Relaxed structures from a DFT study of these cases:
- the reaction Zn(CF3COO)* + F* + CF3COOH(g) → Zn(CF3COO)2* + HF(g) at a top Zn atom (originally bonded to 4 F and 1 O) on fluorinated wurtzite ZnO(10-10), with 11.9 F per nm²
- the reaction Zn(CF3COO)2* → Zn vacancy + Zn(CF3COO)2(g) at a top Zn atom (originally bonded to 4 F and 1 O) on fluorinated wurtzite ZnO(10-10), with 11.9 F per nm²
- the reaction Zn* + 2 F* → Zn vacancy + ZnF2(g) at a top Zn atom (originally bonded to 4 F and 1 O) on fluorinated wurtzite ZnO(10-10), with 11.9 F per nm²
- the reaction Zn* + 2 F* + 2 CF3COOH(g) → Zn vacancy + Zn(CF3COO)2(g) + 2 HF(g) at a top Zn atom (originally bonded to 4 F and 1 O) on fluorinated wurtzite ZnO(10-10), with 11.9 F per nm²
- a top Zn atom (originally bonded to 4 F and 1 O) carrying 1 CF3COO (the surface has 1 F fewer) on fluorinated wurtzite ZnO(10-10), with 11.9 F per nm²
- a top Zn atom (originally bonded to 4 F and 1 O) carrying 2 CF3COO (the surface has 2 F fewer) on fluorinated wurtzite ZnO(10-10), with 11.9 F per nm²

They can include metastable forms and reference structures, such as a clean host or a free molecule. Learned potentials proposed many of the starting structures, and made any amorphous part.

A slab (C4F36O52Zn64), relaxed in r2SCAN+rVV10 with the first 72 atoms held:
156
Lattice="12.232 0 0 -5.4269 10.9622 0 0 0 32.5" pbc="T T F"
F 7.604 2.604 6
F 3.189 5.344 6
F -1.225 8.085 6
F 6.592 10.825 6
F 5.708 0.108 6.566
F 1.293 2.848 6.566
F 9.11 5.589 6.566
F 4.696 8.329 6.566
Zn 0.763 1.065 7.164
Zn 8.58 3.806 7.164
Zn 4.166 6.546 7.164
Zn -0.249 9.287 7.164
Zn 6.806 1.475 7.353
Zn 2.391 4.216 7.353
Zn -2.023 6.957 7.353
Zn 5.794 9.697 7.353
O 2.419 0.333 7.753
O 10.237 3.073 7.753
O 5.822 5.814 7.753
O 1.407 8.554 7.753
F 8.484 0.379 7.923
F 4.069 3.119 7.923
F -0.345 5.86 7.923
F 7.472 8.6 7.923
O 11.643 0.29 8.563
Zn 10.093 1.431 8.645
O 7.228 3.031 8.563
Zn 5.678 4.171 8.645
O 2.813 5.771 8.563
Zn 1.264 6.912 8.645
O -1.601 8.512 8.563
Zn -3.151 9.652 8.645
Zn 3.641 1.34 8.679
Zn -0.774 4.081 8.679
Zn 7.043 6.822 8.679
Zn 2.629 9.562 8.679
F 5.519 0.695 8.988
F 1.105 3.436 8.988
F 8.922 6.176 8.988
F 4.507 8.917 8.988
Zn 12.2 0.006 10.413
Zn 7.785 2.747 10.413
Zn 3.371 5.487 10.413
Zn -1.044 8.228 10.413
O 9.46 1.704 10.505
O 5.045 4.444 10.505
O 0.63 7.185 10.505
O -3.784 9.925 10.505
O 3.331 1.725 10.573
O -1.083 4.466 10.573
O 6.734 7.206 10.573
O 2.319 9.947 10.573
Zn 6.114 0.017 10.766
Zn 1.699 2.757 10.766
Zn -2.716 5.498 10.766
Zn 5.102 8.238 10.766
Zn 9.171 0.023 11.44
Zn 10.832 2.724 11.447
Zn 4.756 2.763 11.44
Zn 0.342 5.504 11.44
Zn 6.417 5.465 11.447
Zn -4.073 8.244 11.44
Zn 2.002 8.205 11.447
Zn -2.412 10.946 11.447
O 0.27 1.677 11.48
O 6.446 1.766 11.519
O 8.087 4.417 11.48
O 2.031 4.507 11.519
O -2.384 7.247 11.519
O 3.673 7.158 11.48
O -0.742 9.898 11.48
O 5.433 9.988 11.519
O 2.482 0.293 13.338
O 8.654 0.393 13.303
Zn 0.79 1.306 13.336
O 10.293 3.023 13.343
O 4.252 3.137 13.31
O 5.914 5.777 13.35
O -0.162 5.863 13.339
Zn 4.222 6.793 13.332
O 1.456 8.509 13.339
O 7.665 8.594 13.316
Zn -0.206 9.575 13.344
Zn 6.98 1.416 13.379
Zn 8.617 4.069 13.353
Zn 2.57 4.153 13.377
Zn -1.839 6.9 13.376
Zn 5.989 9.62 13.375
Zn -0.503 4.1 14.044
Zn 2.91 9.589 14.005
Zn 3.906 1.385 14.05
Zn 7.373 6.833 14.077
O 5.547 0.356 14.224
O 1.136 3.061 14.176
O 9.01 5.789 14.246
O 4.536 8.554 14.174
O 11.652 0.341 14.325
O 7.265 3.075 14.34
O 2.841 5.835 14.314
O -1.558 8.579 14.308
Zn 9.973 1.37 14.433
Zn 5.591 4.11 14.424
Zn 1.17 6.865 14.439
Zn -3.25 9.595 14.434
F 3.296 2.04 15.83
F 6.695 7.55 15.803
F 2.277 10.198 15.785
F -1.026 4.561 15.933
Zn 1.407 2.677 16.067
Zn 4.815 8.151 16.064
Zn 0.427 10.945 16.124
Zn 0.028 0.094 16.186
Zn 7.892 2.83 16.204
Zn 3.475 5.549 16.167
Zn 9.337 5.479 16.178
Zn -0.981 8.333 16.178
O 9.383 1.615 16.29
O 5.006 4.403 16.264
O 0.576 7.174 16.325
O -3.834 9.957 16.259
F -2.741 7.411 16.576
F 1.82 4.494 16.706
F 5.247 9.925 16.801
F 6.265 1.763 16.886
O 8.001 4.508 17.019
O 3.554 7.218 17.024
O 0.184 1.751 17.076
O -0.811 9.966 17.067
Zn 8.964 0.013 17.408
Zn 0.159 5.577 17.365
Zn 4.587 2.85 17.47
Zn 7.927 8.384 17.454
Zn 1.933 7.997 17.638
Zn 10.735 2.242 17.747
Zn 6.356 5.196 17.672
Zn -2.476 10.688 17.652
O -1.694 5.68 18.195
F 6.824 7.008 18.231
F 2.28 9.81 18.221
F 3.479 1.503 18.266
F 9.991 0.795 18.81
F 5.361 4.001 18.823
F -3.438 9.459 18.804
O 10.205 3.606 19.008
C -2.165 4.838 19.009
O 0.863 5.205 19.153
O 1.463 7.353 19.437
C 1.278 6.181 19.824
F 7.97 4.882 20.111
F -3.128 6.731 20.09
C 9.203 5.406 20.165
F -2.48 5.081 21.335
C 1.644 5.882 21.298
F 2.955 5.602 21.353
F 0.967 4.834 21.763
F 1.399 6.931 22.077

A slab (C4F36O52Zn64), relaxed in r2SCAN+rVV10 with the first 72 atoms held:
156
Lattice="12.232 0 0 -5.4269 10.9622 0 0 0 32.5" pbc="T T F"
F 7.604 2.604 6
F 3.189 5.344 6
F -1.225 8.085 6
F 6.592 10.825 6
F 5.708 0.108 6.566
F 1.293 2.848 6.566
F 9.11 5.589 6.566
F 4.696 8.329 6.566
Zn 0.763 1.065 7.164
Zn 8.58 3.806 7.164
Zn 4.166 6.546 7.164
Zn -0.249 9.287 7.164
Zn 6.806 1.475 7.353
Zn 2.391 4.216 7.353
Zn -2.023 6.957 7.353
Zn 5.794 9.697 7.353
O 2.419 0.333 7.753
O 10.237 3.073 7.753
O 5.822 5.814 7.753
O 1.407 8.554 7.753
F 8.484 0.379 7.923
F 4.069 3.119 7.923
F -0.345 5.86 7.923
F 7.472 8.6 7.923
O 11.643 0.29 8.563
Zn 10.093 1.431 8.645
O 7.228 3.031 8.563
Zn 5.678 4.171 8.645
O 2.813 5.771 8.563
Zn 1.264 6.912 8.645
O -1.601 8.512 8.563
Zn -3.151 9.652 8.645
Zn 3.641 1.34 8.679
Zn -0.774 4.081 8.679
Zn 7.043 6.822 8.679
Zn 2.629 9.562 8.679
F 5.519 0.695 8.988
F 1.105 3.436 8.988
F 8.922 6.176 8.988
F 4.507 8.917 8.988
Zn 12.2 0.006 10.413
Zn 7.785 2.747 10.413
Zn 3.371 5.487 10.413
Zn -1.044 8.228 10.413
O 9.46 1.704 10.505
O 5.045 4.444 10.505
O 0.63 7.185 10.505
O -3.784 9.925 10.505
O 3.331 1.725 10.573
O -1.083 4.466 10.573
O 6.734 7.206 10.573
O 2.319 9.947 10.573
Zn 6.114 0.017 10.766
Zn 1.699 2.757 10.766
Zn -2.716 5.498 10.766
Zn 5.102 8.238 10.766
Zn 9.171 0.023 11.44
Zn 10.832 2.724 11.447
Zn 4.756 2.763 11.44
Zn 0.342 5.504 11.44
Zn 6.417 5.465 11.447
Zn -4.073 8.244 11.44
Zn 2.002 8.205 11.447
Zn -2.412 10.946 11.447
O 0.27 1.677 11.48
O 6.446 1.766 11.519
O 8.087 4.417 11.48
O 2.031 4.507 11.519
O -2.384 7.247 11.519
O 3.673 7.158 11.48
O -0.742 9.898 11.48
O 5.433 9.988 11.519
O 2.48 0.293 13.337
O 8.65 0.395 13.301
Zn 0.789 1.306 13.335
O 10.291 3.025 13.34
O 4.25 3.138 13.308
O -0.165 5.866 13.335
Zn 4.227 6.797 13.333
O 1.453 8.517 13.334
O 7.665 8.588 13.316
Zn -0.212 9.576 13.344
Zn 6.975 1.417 13.379
Zn 8.618 4.076 13.359
Zn 2.571 4.156 13.376
O 5.92 5.782 13.351
Zn -1.848 6.895 13.382
Zn 5.989 9.614 13.377
Zn -0.501 4.1 14.034
Zn 2.906 9.593 14.004
Zn 3.902 1.388 14.052
Zn 7.389 6.823 14.087
O 5.542 0.357 14.225
O 1.138 3.062 14.174
O 4.53 8.557 14.178
O 11.648 0.34 14.321
O 7.259 3.079 14.334
O 2.84 5.839 14.311
O 9.022 5.777 14.282
O -1.566 8.58 14.306
Zn 9.97 1.372 14.426
Zn 5.587 4.115 14.42
Zn 1.169 6.873 14.426
Zn -3.256 9.598 14.434
F 3.293 2.047 15.831
F 6.686 7.568 15.787
F 2.272 10.203 15.784
F -0.99 4.542 15.931
Zn 1.402 2.68 16.066
Zn 4.806 8.16 16.071
Zn 0.418 10.942 16.124
Zn 0.02 0.106 16.184
Zn 7.876 2.836 16.198
Zn 9.362 5.465 16.235
Zn 3.47 5.561 16.164
Zn -0.998 8.335 16.178
O 9.374 1.625 16.28
O 4.997 4.411 16.258
O 0.575 7.192 16.306
O -3.841 9.97 16.258
F -2.762 7.421 16.576
F 1.833 4.49 16.723
F 5.239 9.936 16.805
F 6.256 1.762 16.882
O 7.986 4.505 17.028
O 3.538 7.229 17.025
O 0.171 1.762 17.074
O -0.817 9.965 17.07
Zn 0.182 5.592 17.329
Zn 8.955 0.025 17.402
Zn 7.902 8.393 17.44
Zn 4.586 2.853 17.468
Zn 6.342 5.218 17.646
Zn 1.921 8.013 17.642
Zn 10.713 2.259 17.727
Zn -2.482 10.686 17.657
O -1.706 5.668 18.145
F 6.755 7.042 18.205
F 2.274 9.826 18.222
F 3.477 1.504 18.265
F 9.968 0.822 18.806
F 5.386 3.998 18.813
F -3.442 9.44 18.798
O 10.277 3.617 19.042
C -2 4.851 19.071
O 0.81 5.26 19.153
O 1.376 7.417 19.436
C 1.147 6.259 19.837
F 8.507 6.024 20.141
C -2.503 5.518 20.373
F -1.69 6.53 20.707
F 9.66 4.669 21.382
C 1.336 6.005 21.352
F 2.628 5.718 21.571
F 0.599 4.973 21.764
F 1.011 7.077 22.065

A slab (C4F36O52Zn64), relaxed in r2SCAN+rVV10 with the first 72 atoms held:
156
Lattice="12.232 0 0 -5.4269 10.9622 0 0 0 32.5" pbc="T T F"
F 7.604 2.604 6
F 3.189 5.344 6
F -1.225 8.085 6
F 6.592 10.825 6
F 5.708 0.108 6.566
F 1.293 2.848 6.566
F 9.11 5.589 6.566
F 4.696 8.329 6.566
Zn 0.763 1.065 7.164
Zn 8.58 3.806 7.164
Zn 4.166 6.546 7.164
Zn -0.249 9.287 7.164
Zn 6.806 1.475 7.353
Zn 2.391 4.216 7.353
Zn -2.023 6.957 7.353
Zn 5.794 9.697 7.353
O 2.419 0.333 7.753
O 10.237 3.073 7.753
O 5.822 5.814 7.753
O 1.407 8.554 7.753
F 8.484 0.379 7.923
F 4.069 3.119 7.923
F -0.345 5.86 7.923
F 7.472 8.6 7.923
O 11.643 0.29 8.563
Zn 10.093 1.431 8.645
O 7.228 3.031 8.563
Zn 5.678 4.171 8.645
O 2.813 5.771 8.563
Zn 1.264 6.912 8.645
O -1.601 8.512 8.563
Zn -3.151 9.652 8.645
Zn 3.641 1.34 8.679
Zn -0.774 4.081 8.679
Zn 7.043 6.822 8.679
Zn 2.629 9.562 8.679
F 5.519 0.695 8.988
F 1.105 3.436 8.988
F 8.922 6.176 8.988
F 4.507 8.917 8.988
Zn 12.2 0.006 10.413
Zn 7.785 2.747 10.413
Zn 3.371 5.487 10.413
Zn -1.044 8.228 10.413
O 9.46 1.704 10.505
O 5.045 4.444 10.505
O 0.63 7.185 10.505
O -3.784 9.925 10.505
O 3.331 1.725 10.573
O -1.083 4.466 10.573
O 6.734 7.206 10.573
O 2.319 9.947 10.573
Zn 6.114 0.017 10.766
Zn 1.699 2.757 10.766
Zn -2.716 5.498 10.766
Zn 5.102 8.238 10.766
Zn 9.171 0.023 11.44
Zn 10.832 2.724 11.447
Zn 4.756 2.763 11.44
Zn 0.342 5.504 11.44
Zn 6.417 5.465 11.447
Zn -4.073 8.244 11.44
Zn 2.002 8.205 11.447
Zn -2.412 10.946 11.447
O 0.27 1.677 11.48
O 6.446 1.766 11.519
O 8.087 4.417 11.48
O 2.031 4.507 11.519
O -2.384 7.247 11.519
O 3.673 7.158 11.48
O -0.742 9.898 11.48
O 5.433 9.988 11.519
O 2.486 0.294 13.341
O 8.657 0.399 13.3
Zn 0.798 1.317 13.338
O 4.247 3.138 13.31
Zn 8.61 4.051 13.338
O 5.889 5.767 13.34
O -0.147 5.866 13.338
Zn 4.198 6.787 13.339
O 1.465 8.501 13.342
O 7.666 8.609 13.306
Zn -0.197 9.568 13.348
Zn 6.978 1.42 13.385
O 10.305 3.038 13.356
Zn 2.56 4.156 13.387
Zn -1.821 6.898 13.365
Zn 5.983 9.615 13.368
Zn 7.331 6.851 14.033
Zn 2.918 9.587 13.996
Zn 3.916 1.382 14.053
Zn -0.504 4.124 14.091
O 5.553 0.351 14.226
O 1.125 3.066 14.2
O 8.971 5.81 14.169
O 4.542 8.546 14.182
O 11.656 0.334 14.307
O 2.841 5.826 14.343
O -1.537 8.558 14.322
Zn 9.986 1.368 14.42
O 7.266 3.081 14.36
Zn 5.577 4.112 14.435
Zn -3.22 9.578 14.417
Zn 1.168 6.864 14.475
F 3.334 2.067 15.829
F 6.691 7.509 15.791
F 2.293 10.218 15.762
F -1.065 4.782 15.923
Zn 0.064 0.01 16.133
Zn 1.427 2.659 16.089
Zn 9.261 5.479 16.059
Zn 4.818 8.138 16.076
Zn 0.439 10.933 16.134
Zn 7.921 2.825 16.216
Zn 3.459 5.555 16.214
Zn -0.97 8.305 16.206
O -3.802 9.882 16.246
O 9.425 1.618 16.286
O 5.024 4.43 16.285
O 0.604 7.182 16.36
F -2.697 7.334 16.642
F 1.802 4.481 16.718
F 5.239 9.925 16.805
F 6.298 1.759 16.876
O -0.826 9.968 17.048
O 0.28 1.621 17.072
O 8.088 4.489 17.073
O 3.544 7.238 17.052
Zn 8.965 0.03 17.392
Zn 4.623 2.849 17.476
Zn 0.2 5.601 17.49
Zn 7.964 8.35 17.465
Zn 10.813 2.121 17.726
Zn 6.409 5.192 17.662
Zn 1.929 8.042 17.663
Zn -2.48 10.692 17.653
F 6.805 7.019 18.219
F 2.234 9.896 18.19
F 3.503 1.506 18.263
O -1.099 3.87 18.474
O -1.554 6.007 18.631
F 9.946 0.832 18.841
F 5.491 3.942 18.819
F -3.443 9.467 18.808
C -1.801 4.826 18.922
O 1.196 5.443 19.197
O 1.395 7.654 19.513
F 8.779 3.299 19.684
C 9.307 4.502 19.929
F 8.339 5.415 19.89
C 1.32 6.471 19.903
F 9.831 4.489 21.157
C 1.344 6.217 21.429
F 2.293 5.327 21.73
F 0.157 5.71 21.797
F 1.562 7.328 22.119

A slab (C4F36O52Zn64), relaxed in r2SCAN+rVV10 with the first 72 atoms held:
156
Lattice="12.232 0 0 -5.4269 10.9622 0 0 0 32.5" pbc="T T F"
F 7.604 2.604 6
F 3.189 5.344 6
F -1.225 8.085 6
F 6.592 10.825 6
F 5.708 0.108 6.566
F 1.293 2.848 6.566
F 9.11 5.589 6.566
F 4.696 8.329 6.566
Zn 0.763 1.065 7.164
Zn 8.58 3.806 7.164
Zn 4.166 6.546 7.164
Zn -0.249 9.287 7.164
Zn 6.806 1.475 7.353
Zn 2.391 4.216 7.353
Zn -2.023 6.957 7.353
Zn 5.794 9.697 7.353
O 2.419 0.333 7.753
O 10.237 3.073 7.753
O 5.822 5.814 7.753
O 1.407 8.554 7.753
F 8.484 0.379 7.923
F 4.069 3.119 7.923
F -0.345 5.86 7.923
F 7.472 8.6 7.923
O 11.643 0.29 8.563
Zn 10.093 1.431 8.645
O 7.228 3.031 8.563
Zn 5.678 4.171 8.645
O 2.813 5.771 8.563
Zn 1.264 6.912 8.645
O -1.601 8.512 8.563
Zn -3.151 9.652 8.645
Zn 3.641 1.34 8.679
Zn -0.774 4.081 8.679
Zn 7.043 6.822 8.679
Zn 2.629 9.562 8.679
F 5.519 0.695 8.988
F 1.105 3.436 8.988
F 8.922 6.176 8.988
F 4.507 8.917 8.988
Zn 12.2 0.006 10.413
Zn 7.785 2.747 10.413
Zn 3.371 5.487 10.413
Zn -1.044 8.228 10.413
O 9.46 1.704 10.505
O 5.045 4.444 10.505
O 0.63 7.185 10.505
O -3.784 9.925 10.505
O 3.331 1.725 10.573
O -1.083 4.466 10.573
O 6.734 7.206 10.573
O 2.319 9.947 10.573
Zn 6.114 0.017 10.766
Zn 1.699 2.757 10.766
Zn -2.716 5.498 10.766
Zn 5.102 8.238 10.766
Zn 9.171 0.023 11.44
Zn 10.832 2.724 11.447
Zn 4.756 2.763 11.44
Zn 0.342 5.504 11.44
Zn 6.417 5.465 11.447
Zn -4.073 8.244 11.44
Zn 2.002 8.205 11.447
Zn -2.412 10.946 11.447
O 0.27 1.677 11.48
O 6.446 1.766 11.519
O 8.087 4.417 11.48
O 2.031 4.507 11.519
O -2.384 7.247 11.519
O 3.673 7.158 11.48
O -0.742 9.898 11.48
O 5.433 9.988 11.519
O 2.494 0.303 13.342
O 8.641 0.379 13.323
Zn 0.784 1.289 13.327
O 4.268 3.15 13.316
Zn 8.615 4.041 13.336
O 5.897 5.765 13.335
O -0.146 5.855 13.339
Zn 4.207 6.783 13.344
O 1.465 8.504 13.343
O 7.655 8.631 13.295
Zn -0.192 9.577 13.344
Zn 6.973 1.431 13.386
O 10.307 3.026 13.364
Zn 2.567 4.156 13.388
Zn -1.807 6.897 13.358
Zn 5.964 9.62 13.371
Zn 7.334 6.862 13.988
Zn 2.913 9.578 14.035
Zn 3.887 1.42 14.082
O 1.128 3.031 14.139
Zn -0.488 4.109 14.109
O 8.964 5.821 14.131
O 5.535 0.367 14.227
O 4.544 8.544 14.196
O 11.65 0.325 14.329
O -1.566 8.58 14.289
Zn 9.978 1.362 14.435
O 7.283 3.076 14.375
O 2.884 5.81 14.358
Zn 1.205 6.826 14.432
Zn -3.247 9.601 14.407
Zn 5.589 4.12 14.466
F 6.771 7.535 15.772
F 3.312 2.132 15.859
F -1.144 4.785 15.902
F 2.212 10.053 15.873
Zn 9.217 5.483 16.009
Zn 5.776 0.054 16.126
Zn 1.407 2.689 16.059
Zn 4.901 8.084 16.073
Zn 0.077 0.025 16.157
Zn 7.896 2.806 16.247
Zn -1.03 8.365 16.155
O 9.386 1.554 16.307
O 5.118 4.455 16.313
F 1.427 4.642 16.271
Zn 3.427 5.445 16.291
O 0.587 7.295 16.285
O -3.773 9.908 16.261
F -2.688 7.325 16.647
F 5.27 9.894 16.834
F 6.289 1.762 16.908
O 3.568 7.215 16.989
O 0.252 1.665 17.054
O 8.183 4.452 17.112
O -0.776 9.949 17.108
Zn 1.997 8.216 17.232
Zn 0.172 5.718 17.407
Zn 7.981 8.359 17.463
Zn 3.58 10.948 17.465
Zn 10.777 2.168 17.699
Zn 4.606 2.956 17.682
Zn 6.491 5.182 17.651
Zn -2.449 10.677 17.685
O 3.102 4.365 18.157
F 6.809 7.029 18.197
F 3.577 1.44 18.303
F 2.429 9.704 18.342
O -1.026 3.869 18.53
O -1.424 6.028 18.616
F -3.423 9.444 18.823
F 9.949 0.887 18.871
F 5.823 3.859 18.886
C -1.696 4.856 18.944
O 1.492 5.712 18.934
C 2.446 4.919 19.075
F 8.882 3.402 19.826
F 8.449 5.529 19.871
C 9.412 4.615 19.973
C 2.907 4.632 20.525
F 3.41 3.403 20.628
F 3.859 5.518 20.847
F -2.283 4.699 21.196
F 1.9 4.756 21.385

A slab (C4F36O52Zn64), relaxed in r2SCAN+rVV10 with the first 72 atoms held:
156
Lattice="12.232 0 0 -5.4269 10.9622 0 0 0 32.5" pbc="T T F"
F 7.604 2.604 6
F 3.189 5.344 6
F -1.225 8.085 6
F 6.592 10.825 6
F 5.708 0.108 6.566
F 1.293 2.848 6.566
F 9.11 5.589 6.566
F 4.696 8.329 6.566
Zn 0.763 1.065 7.164
Zn 8.58 3.806 7.164
Zn 4.166 6.546 7.164
Zn -0.249 9.287 7.164
Zn 6.806 1.475 7.353
Zn 2.391 4.216 7.353
Zn -2.023 6.957 7.353
Zn 5.794 9.697 7.353
O 2.419 0.333 7.753
O 10.237 3.073 7.753
O 5.822 5.814 7.753
O 1.407 8.554 7.753
F 8.484 0.379 7.923
F 4.069 3.119 7.923
F -0.345 5.86 7.923
F 7.472 8.6 7.923
O 11.643 0.29 8.563
Zn 10.093 1.431 8.645
O 7.228 3.031 8.563
Zn 5.678 4.171 8.645
O 2.813 5.771 8.563
Zn 1.264 6.912 8.645
O -1.601 8.512 8.563
Zn -3.151 9.652 8.645
Zn 3.641 1.34 8.679
Zn -0.774 4.081 8.679
Zn 7.043 6.822 8.679
Zn 2.629 9.562 8.679
F 5.519 0.695 8.988
F 1.105 3.436 8.988
F 8.922 6.176 8.988
F 4.507 8.917 8.988
Zn 12.2 0.006 10.413
Zn 7.785 2.747 10.413
Zn 3.371 5.487 10.413
Zn -1.044 8.228 10.413
O 9.46 1.704 10.505
O 5.045 4.444 10.505
O 0.63 7.185 10.505
O -3.784 9.925 10.505
O 3.331 1.725 10.573
O -1.083 4.466 10.573
O 6.734 7.206 10.573
O 2.319 9.947 10.573
Zn 6.114 0.017 10.766
Zn 1.699 2.757 10.766
Zn -2.716 5.498 10.766
Zn 5.102 8.238 10.766
Zn 9.171 0.023 11.44
Zn 10.832 2.724 11.447
Zn 4.756 2.763 11.44
Zn 0.342 5.504 11.44
Zn 6.417 5.465 11.447
Zn -4.073 8.244 11.44
Zn 2.002 8.205 11.447
Zn -2.412 10.946 11.447
O 0.27 1.677 11.48
O 6.446 1.766 11.519
O 8.087 4.417 11.48
O 2.031 4.507 11.519
O -2.384 7.247 11.519
O 3.673 7.158 11.48
O -0.742 9.898 11.48
O 5.433 9.988 11.519
O 2.461 0.307 13.325
O 8.627 0.311 13.32
O 10.309 3.049 13.307
O 4.224 3.102 13.324
Zn 8.636 4.083 13.348
O -0.194 5.811 13.308
O 5.865 5.795 13.307
Zn 4.219 6.874 13.346
O 1.517 8.585 13.3
O 7.615 8.593 13.335
Zn 0.803 1.376 13.355
Zn 6.999 1.401 13.375
Zn 2.557 4.135 13.376
Zn -1.851 6.902 13.406
Zn -0.203 9.55 13.358
Zn 5.939 9.638 13.384
Zn 3.951 1.315 14.033
Zn 7.365 6.807 14.028
O 5.596 0.322 14.248
Zn -0.574 4.137 14.206
O 8.989 5.794 14.248
Zn 1.185 6.853 14.166
O 11.663 0.366 14.317
Zn 9.959 1.375 14.305
O 1.116 3.127 14.269
O 7.256 3.094 14.296
Zn 5.596 4.121 14.335
O 2.852 5.832 14.326
O -1.576 8.584 14.326
O 4.518 8.585 14.291
Zn -3.25 9.594 14.403
Zn 2.816 9.645 14.355
F 3.247 1.807 15.826
F 6.552 7.069 15.821
F -0.973 6.302 15.936
F 1.009 7.759 15.877
F -1.368 3.903 16.038
Zn 0.12 0.146 16.134
O 9.299 1.646 16.102
Zn 3.516 5.588 16.123
Zn 4.966 8.229 16.137
Zn 0.569 10.86 16.143
Zn 1.421 2.793 16.157
Zn 7.855 2.934 16.173
O 5.11 4.442 16.219
Zn 9.466 5.554 16.207
O -3.793 9.959 16.247
Zn -1.077 8.222 16.261
O 2.365 10.047 16.256
F 6.23 1.817 16.828
F 5.382 9.972 16.94
F 2.477 4.163 17.017
O -0.778 9.908 17.028
O 0.282 1.727 17.14
O 8.091 4.587 17.05
O 3.711 7.208 17.149
F -2.882 7.418 17.07
Zn 4.469 2.907 17.165
Zn 10.747 2.338 17.289
Zn 8.997 0.149 17.351
Zn 6.492 5.506 17.393
Zn 2.153 8.442 17.384
Zn -2.352 10.813 17.574
Zn -4.279 8.65 17.655
F 6.597 7.444 18.239
F 3.709 1.601 18.285
O 0.903 7.452 18.548
F -0.004 4.342 18.642
F 9.778 1.372 18.658
F 5.191 5.196 18.845
O 3.123 9.665 18.862
F -3.443 9.872 18.882
Zn 4.015 6.68 19.025
F -1.233 6.064 19.106
C 1.147 6.363 19.114
C -0.083 5.46 19.406
O 2.245 5.885 19.467
C 3.697 9.328 19.937
O 4.163 8.207 20.215
F -0.113 5.083 20.679
F 8.4 0.428 20.885
F 5.083 10.889 21.036
C 3.842 10.398 21.051
F 3.622 9.839 22.244
